Relaxed structures from a DFT study of the aqueous cleavage of the Si-O bond of SiF2-O in the ring SiF2O(SiH2O)3 (a cluster model of SiO2) by OH⁻; 3 further explicit waters

They can include metastable forms and fragments. Learned potentials proposed many of the starting structures.

The reactants' complex (2 F, 13 H, 8 O and 4 Si atoms, charge -1, singlet), relaxed in B3LYP-D4 in a continuum of water:
27
pbc="F F F"
F -1.994 1.849 2.288
Si -0.967 0.929 1.472
F 0.309 1.87 1.317
O -0.658 -0.334 2.399
Si 0.094 -1.785 2.62
O -0.433 -2.87 1.524
Si -0.953 -3.2 0.007
O -1.9 -1.987 -0.556
Si -1.999 -0.464 -1.132
O -1.645 0.63 0.056
O 1.562 1.364 -1.657
O 0.926 -0.667 -0.183
O -0.431 3.04 -1.894
O 3.306 2.782 -0.338
H 1.553 -1.61 2.525
H -0.312 -2.258 3.956
H 0.195 -3.429 -0.89
H -1.807 -4.4 0.097
H -1.091 -0.257 -2.271
H -3.405 -0.224 -1.505
H 1.878 1.097 -2.531
H 1.735 -1.179 -0.058
H 1.199 0.111 -0.788
H -1.139 2.683 -1.339
H 0.33 2.37 -1.808
H 2.634 2.24 -0.878
H 3.015 3.7 -0.432

The products' complex (2 F, 13 H, 8 O and 4 Si atoms, charge -1, singlet), relaxed in B3LYP-D4 in a continuum of water:
27
pbc="F F F"
F -2.118 0.335 -1.712
Si -0.947 -0.891 -1.456
F 0.214 -2.155 -1.168
O 0.273 0.18 -1.848
Si 1.872 0.053 -2.142
O 2.729 -0.38 -0.809
Si 2.687 -1.086 0.664
O 1.435 -0.504 1.547
Si 0.844 0.866 2.243
O 0.602 2.067 1.162
O -1.665 -1.787 -2.67
O -3.132 0.584 1.614
O -1.458 -0.994 0.141
O -1.789 2.433 0.031
H 2.351 1.39 -2.547
H 2.136 -0.94 -3.206
H 3.959 -0.741 1.336
H 2.526 -2.547 0.551
H 1.86 1.359 3.2
H -0.412 0.488 2.923
H -1.233 -2.64 -2.819
H -2.786 0.569 2.519
H -2.35 1.968 0.695
H -2.549 -0.039 1.112
H -0.919 -1.593 0.678
H -1.849 1.832 -0.74
H -0.28 2.175 0.702

An intermediate (2 F, 13 H, 8 O and 4 Si atoms, charge -1, singlet), relaxed in B3LYP-D4 in a continuum of water:
27
pbc="F F F"
F -2.006 -1.181 -1.461
Si -0.551 -1.605 -0.675
F 0.947 -2.082 0.114
O 0.305 -0.496 -1.602
Si 1.918 -0.188 -1.695
O 2.498 0.403 -0.276
Si 2.472 0.244 1.352
O 0.925 0.325 1.917
Si -0.392 -0.641 2.181
O -1.13 -1.012 0.772
O -0.789 -3.179 -1.165
O 0.019 2.975 0.956
O -3.519 0.988 -0.784
O -1.018 2.07 -1.455
H 2.083 0.879 -2.7
H 2.672 -1.399 -2.077
H 3.19 1.406 1.909
H 3.093 -1.029 1.766
H -1.341 0.155 2.982
H 0.038 -1.854 2.907
H -0.087 -3.78 -0.879
H 0.292 2.158 1.408
H -0.339 2.66 0.092
H -3.663 1.02 0.174
H -3.076 0.128 -0.942
H -1.944 1.836 -1.22
H -0.596 1.2 -1.601
